Relaxed crystal structures

Na2Ti5O11 (C2/m), relaxed in r2SCAN:
{"group": "C2/m", "cell": {"a": 15.027, "b": 3.735, "c": 15.735, "beta": 103.13}, "sites": [["Na", "4i", 0.4501, 0, 0.8574], ["Na", "4i", 0.4894, 0, 0.3985], ["Ti", "4i", 0.0971, 0, 0.76], ["Ti", "4i", 0.1626, 0, 0.9616], ["Ti", "4i", 0.2381, 0, 0.1597], ["Ti", "4i", 0.1456, 0, 0.3562], ["Ti", "4i", 0.1918, 0, 0.5609], ["O", "4i", 0.2297, 0, 0.849], ["O", "4i", 0.0608, 0, 0.8753], ["O", "4i", 0.3009, 0, 0.0424], ["O", "4i", 0.1305, 0, 0.067], ["O", "4i", 0.373, 0, 0.2302], ["O", "4i", 0.1794, 0, 0.2434], ["O", "4i", 0.022, 0, 0.2955], ["O", "4i", 0.2711, 0, 0.4432], ["O", "4i", 0.0978, 0, 0.4636], ["O", "4i", 0.3289, 0, 0.6336], ["O", "4i", 0.1303, 0, 0.645]]}

Na2Ti5O11 (C2/m), relaxed in PBEsol:
{"group": "C2/m", "cell": {"a": 14.984, "b": 3.734, "c": 15.675, "beta": 103.06}, "sites": [["Na", "4i", 0.4503, 0, 0.8569], ["Na", "4i", 0.4885, 0, 0.3985], ["Ti", "4i", 0.0978, 0, 0.7603], ["Ti", "4i", 0.1631, 0, 0.9616], ["Ti", "4i", 0.2383, 0, 0.1595], ["Ti", "4i", 0.1455, 0, 0.3565], ["Ti", "4i", 0.1927, 0, 0.5605], ["O", "4i", 0.23, 0, 0.8495], ["O", "4i", 0.0609, 0, 0.8754], ["O", "4i", 0.301, 0, 0.0423], ["O", "4i", 0.1306, 0, 0.0671], ["O", "4i", 0.3729, 0, 0.2299], ["O", "4i", 0.1797, 0, 0.2438], ["O", "4i", 0.0217, 0, 0.2957], ["O", "4i", 0.2707, 0, 0.444], ["O", "4i", 0.0974, 0, 0.464], ["O", "4i", 0.3294, 0, 0.6334], ["O", "4i", 0.132, 0, 0.6459]]}

Na4Ti11O24 (C2/m), relaxed in r2SCAN:
{"group": "C2/m", "cell": {"a": 15.068, "b": 3.731, "c": 34.123, "beta": 100.9}, "sites": [["Na", "4i", 0.4568, 0, 0.9366], ["Na", "4i", 0.4784, 0, 0.2088], ["Na", "4i", 0.5656, 0, 0.3374], ["Na", "4i", 0.494, 0, 0.4536], ["Ti", "4i", 0.1062, 0, 0.8903], ["Ti", "4i", 0.164, 0, 0.9825], ["Ti", "4i", 0.2328, 0, 0.0731], ["Ti", "4i", 0.1276, 0, 0.1617], ["Ti", "4i", 0.1851, 0, 0.2539], ["Ti", "4i", 0.2527, 0, 0.3445], ["Ti", "4i", 0.9142, 0, 0.3811], ["Ti", "4i", 0.8568, 0, 0.2889], ["Ti", "4i", 0.7887, 0, 0.1983], ["Ti", "4i", 0.1518, 0, 0.4343], ["Ti", "4i", 0.1891, 0, 0.5279], ["O", "4i", 0.2354, 0, 0.9312], ["O", "4i", 0.0652, 0, 0.9435], ["O", "4i", 0.2991, 0, 0.0192], ["O", "4i", 0.1285, 0, 0.031], ["O", "4i", 0.364, 0, 0.1036], ["O", "4i", 0.1716, 0, 0.1121], ["O", "4i", 0.0108, 0, 0.1356], ["O", "4i", 0.2569, 0, 0.2027], ["O", "4i", 0.0864, 0, 0.2148], ["O", "4i", 0.3202, 0, 0.2909], ["O", "4i", 0.1492, 0, 0.3022], ["O", "4i", 0.3846, 0, 0.3768], ["O", "4i", 0.1904, 0, 0.3827], ["O", "4i", 0.0309, 0, 0.4065], ["O", "4i", 0.7855, 0, 0.3405], ["O", "4i", 0.9549, 0, 0.3283], ["O", "4i", 0.7222, 0, 0.2522], ["O", "4i", 0.8928, 0, 0.2406], ["O", "4i", 0.6575, 0, 0.1678], ["O", "4i", 0.8501, 0, 0.1594], ["O", "4i", 0.2735, 0, 0.4739], ["O", "4i", 0.0996, 0, 0.4833], ["O", "4i", 0.323, 0, 0.5611], ["O", "4i", 0.1237, 0, 0.5662]]}

Na4Ti11O24 (Cmcm), relaxed in r2SCAN:
{"group": "Cmcm", "cell": {"a": 3.713, "b": 15.072, "c": 33.679}, "sites": [["Na", "8f", 0, 0.4885, 0.9336], ["Na", "8f", 0, 0.3872, 0.1916], ["Ti", "8f", 0, 0.1604, 0.8878], ["Ti", "8f", 0, 0.1721, 0.981], ["Ti", "8f", 0, 0.1964, 0.0712], ["Ti", "8f", 0, 0.0579, 0.1594], ["Ti", "4c", 0, 0.0562, 0.25], ["Ti", "8f", 0, 0.6994, 0.2032], ["O", "8f", 0, 0.2686, 0.931], ["O", "8f", 0, 0.0941, 0.9412], ["O", "8f", 0, 0.2891, 0.0203], ["O", "8f", 0, 0.1134, 0.0287], ["O", "8f", 0, 0.3104, 0.1068], ["O", "8f", 0, 0.1142, 0.1082], ["O", "8f", 0, 0.9483, 0.1341], ["O", "8f", 0, 0.9829, 0.2082], ["O", "8f", 0, 0.1621, 0.2031], ["O", "8f", 0, 0.586, 0.1655], ["O", "8f", 0, 0.7847, 0.1659], ["O", "4c", 0, 0.5952, 0.25], ["O", "4c", 0, 0.7668, 0.25]]}
